Relaxed crystal structures

Bi2O3 (R-3c), relaxed in HSE06:
{"group": "R-3c", "cell": {"a": 6.38, "c": 13.903}, "sites": [["Bi", "12c", 0, 0, 0.1378], ["O", "18e", 0.2475, 0, 0.25]]}

BiSbO3 (R3c), relaxed in HSE06:
{"group": "R3c", "cell": {"a": 6.503, "c": 14.122}, "sites": [["Bi", "6a", 0, 0, 0.1378], ["Sb", "6a", 0, 0, 0.3518], ["O", "18b", 0.199, -0.0609, 0.2623]]}

BiInO3 (R3c), relaxed in HSE06:
{"group": "R3c", "cell": {"a": 5.864, "c": 14.763}, "sites": [["In", "6a", 0, 0, 0], ["Bi", "6a", 0, 0, 0.2121], ["O", "18b", 0.0646, 0.2987, 0.1087]]}

TlBiO3 (R3c), relaxed in HSE06:
{"group": "R3c", "cell": {"a": 6.007, "c": 15.093}, "sites": [["Tl", "6a", 0, 0, 0], ["Bi", "6a", 0, 0, 0.2154], ["O", "18b", 0.0456, 0.2899, 0.1176]]}

BiRhO3 (R3c), relaxed in HSE06:
{"group": "R3c", "cell": {"a": 5.645, "c": 13.37}, "sites": [["Bi", "6a", 0, 0, 0], ["Rh", "6a", 0, 0, 0.2269], ["O", "18b", 0.429, 0.0296, 0.9633]]}
